Relaxed crystal structures

Na2MgGeTe4 (C2), relaxed in r2SCAN+rVV10:
{"group": "I2", "cell": {"a": 7.396, "b": 9.332, "c": 7.406, "beta": 100.65}, "sites": [["Na", "2a", 0, 0, 0], ["Ge", "2a", 0, 0.5553, 0], ["Na", "2b", 0.5, 0.2005, 0], ["Mg", "2b", 0.5, 0.7764, 0], ["Te", "4c", 0.2636, 0.2148, 0.2915], ["Te", "4c", 0.7057, 0.9343, 0.2912]]}
